Relaxed surfaces of SmPd2Pb (Pmma)

Miller indices refer to the conventional cell with roughly a = 5.7 Å, b = 4.3 Å, c = 7.2 Å. A slab's termination, or an adsorbate's site, needn't be the most stable one. Unless it was free, the lattice is the bulk crystal's, which may come from another functional.

A (001) slab (4 Pb, 8 Pd and 4 Sm atoms), relaxed in r2SCAN:
16
Lattice="4.2747 0 0 0 5.7347 0 0 0 28.2414" pbc="T T F"
Pb 2.137 1.434 7.712
Sm 0 4.301 8.872
Pd 0 1.434 9.395
Pd 2.137 2.869 10.501
Pd 2.137 5.733 10.501
Pd 0 4.301 11.676
Sm 0 1.434 12.242
Pb 2.137 4.301 13.305
Pb 2.137 1.434 14.936
Sm 0 4.301 15.999
Pd 0 1.434 16.565
Pd 2.137 0.002 17.741
Pd 2.137 2.865 17.741
Pd 0 4.301 18.846
Sm 0 1.434 19.369
Pb 2.137 4.301 20.53
